Relaxed crystal structures

BaMgBiF (P4/nmm), relaxed in r2SCAN:
{"group": "P4/nmm", "origin": 2, "cell": {"a": 4.671, "c": 9.878}, "sites": [["Ba", "2c", 0.25, 0.25, 0.1347], ["Mg", "2b", 0.75, 0.25, 0.5], ["Bi", "2c", 0.25, 0.25, 0.6822], ["F", "2a", 0.75, 0.25, 0]]}

LaMgSnF (P4/nmm), relaxed in r2SCAN:
{"group": "P4/nmm", "origin": 2, "cell": {"a": 4.396, "c": 9.306}, "sites": [["La", "2c", 0.25, 0.25, 0.153], ["Mg", "2b", 0.75, 0.25, 0.5], ["Sn", "2c", 0.25, 0.25, 0.7021], ["F", "2a", 0.75, 0.25, 0]]}

BaMg3SnBiF (P4/nmm), relaxed in r2SCAN:
{"group": "P4/nmm", "origin": 2, "cell": {"a": 4.728, "c": 16.542}, "sites": [["Ba", "2c", 0.25, 0.25, 0.0782], ["Mg", "2b", 0.75, 0.25, 0.5], ["Mg", "4f", 0.75, 0.25, 0.2946], ["Sn", "2c", 0.25, 0.25, 0.3973], ["Bi", "2c", 0.25, 0.25, 0.813], ["F", "2a", 0.75, 0.25, 0]]}

SrMg3SnSbF (P4/nmm), relaxed in r2SCAN:
{"group": "P4/nmm", "origin": 2, "cell": {"a": 4.63, "c": 15.973}, "sites": [["Sr", "2c", 0.25, 0.25, 0.0681], ["Mg", "2b", 0.75, 0.25, 0.5], ["Mg", "4f", 0.75, 0.25, 0.285], ["Sn", "2c", 0.25, 0.25, 0.3925], ["Sb", "2c", 0.25, 0.25, 0.8228], ["F", "2a", 0.75, 0.25, 0]]}

BaMg3PbBiF (P4/nmm), relaxed in r2SCAN:
{"group": "P4/nmm", "origin": 2, "cell": {"a": 4.753, "c": 16.573}, "sites": [["Ba", "2c", 0.25, 0.25, 0.0769], ["Mg", "2b", 0.75, 0.25, 0.5], ["Mg", "4f", 0.75, 0.25, 0.2923], ["Pb", "2c", 0.25, 0.25, 0.3963], ["Bi", "2c", 0.25, 0.25, 0.8147], ["F", "2a", 0.75, 0.25, 0]]}
